Relaxed structures: I4mm BaSrTi2O6(100) [perovskite (110)] on Fd-3m Ge(110)

1 cell of BaSrTi2O6(100) on 2 of Ge(110), with [010] along [001]; the film is strained by +1.5% and +0.9% in the plane and +0.0% along its normal. The learned potential PET-MAD placed the film on the substrate, for up to three pairs of terminations. DFT then relaxed up to 6 Å on each side of the interface, with the rest of the substrate held and the rest of the film rigid, and the same atoms of each slab alone.

The interface (7 Ba, 44 Ge, 4 H, 42 O, 7 Sr and 14 Ti atoms), relaxed in r2SCAN+rVV10:
118
Lattice="0 5.658 0 -8.0016 0 0 0 0 56" pbc="T T F"
H -7.991 1.942 7.124
H -3.99 1.942 7.124
H -6 5.136 7.12
H -1.999 5.136 7.12
Ge -7.998 2.852 8.366
Ge -3.997 2.852 8.366
Ge -5.997 4.229 8.366
Ge -1.997 4.229 8.366
Ge -5.998 0.001 10.338
Ge -1.997 0.001 10.338
Ge -7.998 1.418 10.337
Ge -3.997 1.418 10.337
Ge -8 2.829 12.34
Ge -3.999 2.829 12.34
Ge -5.999 4.246 12.339
Ge -1.998 4.246 12.339
Ge -6.001 0 14.34
Ge -2 0 14.34
Ge -4.001 1.415 14.34
Ge 0 1.415 14.34
Ge -4.001 2.829 16.341
Ge 0 2.829 16.341
Ge -6.001 4.244 16.341
Ge -2 4.244 16.341
Ge -6.001 0 18.341
Ge -2 0 18.341
Ge -4.001 1.415 18.341
Ge 0 1.415 18.341
Ge -4.001 2.829 20.342
Ge 0 2.829 20.342
Ge -6.001 4.244 20.342
Ge -2 4.244 20.342
Ge -6.001 0 22.342
Ge -2 0 22.342
Ge -4.001 1.415 22.342
Ge 0 1.415 22.342
Ge -3.998 2.826 24.349
Ge -6.007 4.234 24.329
Ge -0.006 2.821 24.355
Ge -1.999 4.244 24.351
Ge -2.014 0.023 26.346
Ge -5.99 5.63 26.329
Ge -7.991 1.382 26.35
Ge -4.026 1.415 26.35
Ge -2.156 4.11 28.241
Ge -7.854 2.952 28.253
Ge -4.082 2.687 28.428
Ge -5.937 4.389 28.406
O -7.333 2.042 29.833
O -2.702 4.981 29.837
Ba -4.993 0.625 30.91
Sr -1.007 0.675 31.11
Ti -6.95 3.338 31.211
O -1.092 3.414 31.196
Ti -2.92 3.562 31.162
O -5.111 3.461 31.283
O -3.026 1.924 32.317
O -7.142 5.003 32.296
O -7.045 2.091 32.546
O -3.099 4.809 32.522
Ti -6.943 0.537 33.842
O -5.092 0.613 33.809
Ti -2.958 0.588 33.852
O -1.095 0.619 33.858
Sr -4.959 3.399 33.869
Ba -1.014 3.429 33.88
O -3.086 2.067 35.186
O -7.046 4.834 35.158
O -3.063 4.891 35.222
O -7.068 1.995 35.264
Sr -0.972 0.541 36.623
Ba -5.004 0.566 36.619
Ti -6.955 3.336 36.622
Ti -2.955 3.337 36.623
O -5.089 3.46 36.61
O -1.089 3.481 36.612
O -7.063 2.053 37.986
O -3.067 2.064 37.996
O -7.071 4.891 38.012
O -3.062 4.88 38.023
Ti -6.956 0.508 39.412
Ti -2.954 0.507 39.412
O -1.088 0.631 39.4
O -5.09 0.651 39.402
Sr -4.973 3.37 39.413
Ba -1.003 3.395 39.408
O -7.063 2.051 40.812
O -3.07 2.062 40.802
O -7.068 4.893 40.785
O -3.062 4.882 40.775
Sr -0.972 0.541 42.202
Ba -5.004 0.566 42.198
Ti -6.955 3.336 42.201
Ti -2.955 3.337 42.201
O -5.089 3.46 42.189
O -1.089 3.481 42.191
O -7.063 2.053 43.565
O -3.067 2.064 43.575
O -7.071 4.891 43.591
O -3.062 4.88 43.602
Ba -1.002 3.4 44.946
Ti -2.961 0.501 45.001
Ti -6.936 0.605 44.984
O -1.087 0.594 44.983
O -5.091 0.656 44.983
Sr -4.967 3.419 44.96
O -3.083 2.119 46.198
O -6.967 4.718 46.208
O -7.103 1.814 46.541
O -3.072 5.009 46.478
Sr -1.01 0.522 47.702
Ti -2.975 3.113 47.697
O -1.076 3.474 47.694
Ti -7.004 3.655 47.677
O -5.047 3.388 47.773
Ba -5.04 0.587 47.928
O -2.908 1.792 48.838
O -7.125 4.936 48.86

The strained slab of I4mm BaSrTi2O6(100) [perovskite (110)] alone (7 Ba, 42 O, 7 Sr and 14 Ti atoms), relaxed in r2SCAN+rVV10:
70
Lattice="0 5.658 0 -8.0016 0 0 0 0 32" pbc="T T F"
O -7.152 1.816 6.579
O -2.932 4.963 6.568
Ba -5.026 0.57 7.494
O -5.055 3.408 7.642
Sr -1.045 0.584 7.706
Ti -7.049 3.127 7.721
O -1.045 3.397 7.71
Ti -3.015 3.66 7.723
O -3.041 1.791 8.88
O -7.083 5.029 8.877
O -6.994 2.131 9.227
O -3.103 4.687 9.217
Ti -6.944 0.482 10.398
O -5.079 0.582 10.406
Ti -2.97 0.594 10.43
O -1.09 0.59 10.421
Sr -4.999 3.373 10.439
Ba -1.02 3.406 10.456
O -7.053 4.818 11.749
O -3.085 2.055 11.762
O -7.079 1.986 11.883
O -3.052 4.884 11.857
Sr -0.978 0.526 13.205
Ba -5.009 0.551 13.201
Ti -6.961 3.321 13.204
Ti -2.961 3.322 13.204
O -5.094 3.445 13.192
O -1.094 3.466 13.194
O -7.068 2.038 14.568
O -3.073 2.049 14.578
O -7.076 4.877 14.594
O -3.068 4.866 14.605
Ti -6.962 0.494 15.994
Ti -2.96 0.492 15.994
O -5.095 0.637 15.983
O -1.093 0.616 15.982
Sr -4.978 3.355 15.995
Ba -1.008 3.38 15.99
O -7.068 2.037 17.394
O -3.075 2.048 17.384
O -7.073 4.878 17.367
O -3.067 4.867 17.357
Sr -0.978 0.526 18.784
Ba -5.009 0.551 18.78
Ti -6.961 3.321 18.783
Ti -2.961 3.322 18.783
O -5.094 3.445 18.771
O -1.094 3.466 18.773
O -7.068 2.038 20.147
O -3.073 2.049 20.157
O -7.076 4.877 20.173
O -3.068 4.866 20.183
Sr -4.973 3.404 21.542
Ba -1.007 3.385 21.528
Ti -2.966 0.486 21.583
Ti -6.941 0.59 21.566
O -5.096 0.642 21.564
O -1.092 0.579 21.565
O -3.089 2.105 22.78
O -6.973 4.703 22.79
O -7.108 1.799 23.123
O -3.078 4.994 23.06
Sr -1.016 0.507 24.284
Ti -2.98 3.099 24.279
O -1.082 3.459 24.276
Ti -7.01 3.64 24.259
O -5.052 3.373 24.355
Ba -5.046 0.572 24.51
O -2.913 1.778 25.42
O -7.13 4.922 25.442
